Relaxed structures: P42/mnm SnO2(110) on Pa-3 MgSe2(100)

2 cells of SnO2(110) on 1 of MgSe2(100), with [1-10] along [010]; the film is strained by +0.5% and −4.2% in the plane and +0.1% along its normal. The learned potential PET-MAD placed the film on the substrate, for up to three pairs of terminations. DFT then relaxed up to 6 Å on each side of the interface, with the rest of the substrate held and the rest of the film rigid, and the same atoms of each slab alone.

The interface (12 Mg, 48 O, 24 Se and 24 Sn atoms), relaxed in r2SCAN+rVV10:
108
Lattice="6.4411 0 0 0 6.4411 0 0 0 51.84" pbc="T T F"
Se 5.731 0.814 6.803
Se 3.928 4.031 6.799
Mg 3.337 0.027 7.729
Mg 6.322 3.251 7.73
Se 2.534 2.607 8.12
Se 0.686 5.831 8.123
Se 5.732 2.509 10.154
Se 3.929 5.727 10.155
Mg 3.185 3.2 10.746
Mg 0.034 6.424 10.749
Se 2.534 0.686 11.474
Se 0.686 3.907 11.474
Se 5.755 0.686 13.322
Se 3.907 3.907 13.322
Mg 3.22 0 14.009
Mg 0 3.22 14.009
Se 2.534 2.534 14.695
Se 0.686 5.755 14.695
Se 5.755 2.534 16.543
Se 3.907 5.755 16.543
Mg 0 0 17.229
Mg 3.22 3.22 17.229
Se 2.534 0.686 17.915
Se 0.686 3.907 17.915
Se 5.724 0.679 19.774
Se 3.934 3.9 19.775
Mg 0.069 3.209 20.424
Mg 3.148 6.43 20.424
Se 2.611 2.527 21.189
Se 0.606 5.748 21.189
Se 5.936 2.509 22.958
Se 3.719 5.729 22.958
Mg 6.081 0 23.837
Mg 3.573 3.22 23.837
Se 2.255 0.706 24.215
Se 0.959 3.926 24.216
O 5.097 0.223 25.579
O 4.556 3.443 25.58
Sn 4.824 1.844 26.849
O 0.379 1.868 26.832
O 2.833 5.089 26.831
Sn 4.829 5.065 26.849
Sn 1.637 0.272 26.958
O 2.84 1.901 27.03
Sn 1.575 3.493 26.957
O 0.373 5.121 27.031
O 4.764 0.248 28.194
O 4.883 3.468 28.194
O 1.616 0.268 28.977
O 1.599 3.489 28.977
Sn 4.814 0.263 30.245
Sn 4.836 3.483 30.245
Sn 1.609 1.878 30.282
O 3.583 1.882 30.271
O 6.072 1.864 30.251
Sn 1.601 5.098 30.282
O 3.578 5.085 30.254
O 6.067 5.102 30.269
O 1.602 0.267 31.57
O 1.602 3.487 31.57
O 4.827 0.266 32.308
O 4.827 3.486 32.308
Sn 1.607 0.267 33.621
O 0.364 1.871 33.622
O 2.849 1.884 33.615
Sn 4.827 1.877 33.621
Sn 1.607 3.488 33.621
O 0.364 5.092 33.622
O 2.849 5.104 33.615
Sn 4.827 5.097 33.621
O 4.823 0.267 34.932
O 4.823 3.487 34.932
O 1.607 0.266 35.67
O 1.607 3.486 35.67
Sn 4.827 0.267 36.983
Sn 1.607 1.877 36.983
O 3.585 1.871 36.984
O 6.069 1.884 36.978
Sn 4.827 3.488 36.983
Sn 1.607 5.097 36.983
O 3.585 5.092 36.984
O 6.069 5.104 36.978
O 1.602 0.267 38.294
O 1.602 3.487 38.294
O 4.827 0.266 39.032
O 4.827 3.486 39.032
O 2.836 1.877 40.257
Sn 4.807 1.876 40.287
O 2.836 5.098 40.257
Sn 4.807 5.097 40.287
Sn 1.608 0.267 40.4
O 0.341 1.877 40.419
Sn 1.608 3.487 40.4
O 0.341 5.098 40.419
O 4.706 0.267 41.597
O 4.706 3.487 41.597
O 1.765 0.264 42.447
O 1.765 3.484 42.447
Sn 4.784 0.267 43.581
O 6.01 1.877 43.579
Sn 4.784 3.487 43.581
O 6.01 5.098 43.579
Sn 1.582 1.875 43.902
Sn 1.582 5.096 43.902
O 3.638 1.877 44.106
O 3.638 5.097 44.106
O 1.392 0.266 45.048
O 1.392 3.486 45.048

The strained slab of P42/mnm SnO2(110) alone (48 O and 24 Sn atoms), relaxed in r2SCAN+rVV10:
72
Lattice="6.4411 0 0 0 6.4411 0 0 0 33.6" pbc="T T F"
O 4.911 0.279 7.058
O 5.763 3.499 7.256
O 2.877 2.034 7.984
O 2.877 4.965 7.984
Sn 4.954 1.874 8.253
Sn 4.954 5.124 8.252
Sn 1.389 3.5 8.429
Sn 1.982 0.279 8.581
O 0.51 1.68 8.653
O 0.51 5.319 8.654
O 4.797 3.499 9.648
O 4.529 0.278 9.655
O 1.681 3.5 10.447
O 1.849 0.279 10.55
Sn 4.789 0.279 11.72
O 6.091 1.862 11.665
Sn 4.858 3.499 11.712
O 6.091 5.137 11.665
Sn 1.627 1.899 11.791
O 3.603 1.92 11.838
Sn 1.627 5.1 11.791
O 3.603 5.078 11.838
O 1.602 0.279 13.063
O 1.602 3.5 13.063
O 4.827 0.278 13.802
O 4.827 3.499 13.802
Sn 1.606 0.279 15.114
O 0.364 1.883 15.116
O 2.848 1.896 15.109
Sn 4.827 1.889 15.114
Sn 1.606 3.5 15.114
O 0.364 5.104 15.116
O 2.848 5.117 15.109
Sn 4.827 5.109 15.114
O 4.822 0.279 16.425
O 4.822 3.5 16.425
O 1.606 0.278 17.164
O 1.606 3.499 17.164
Sn 4.827 0.279 18.476
Sn 1.606 1.889 18.476
O 3.584 1.883 18.478
O 6.069 1.896 18.471
Sn 4.827 3.5 18.476
Sn 1.606 5.109 18.476
O 3.584 5.104 18.478
O 6.069 5.117 18.471
O 1.602 0.279 19.788
O 1.602 3.5 19.788
O 4.827 0.278 20.526
O 4.827 3.499 20.526
O 2.835 1.889 21.75
Sn 4.807 1.888 21.78
O 2.835 5.11 21.75
Sn 4.807 5.109 21.78
Sn 1.608 0.279 21.893
O 0.341 1.889 21.913
Sn 1.608 3.499 21.893
O 0.341 5.11 21.913
O 4.706 0.279 23.091
O 4.706 3.499 23.091
O 1.765 0.276 23.94
O 1.765 3.496 23.94
Sn 4.784 0.279 25.074
O 6.01 1.889 25.073
Sn 4.784 3.499 25.074
O 6.01 5.11 25.073
Sn 1.582 1.887 25.395
Sn 1.582 5.108 25.395
O 3.637 1.889 25.599
O 3.637 5.109 25.599
O 1.391 0.278 26.541
O 1.391 3.499 26.541
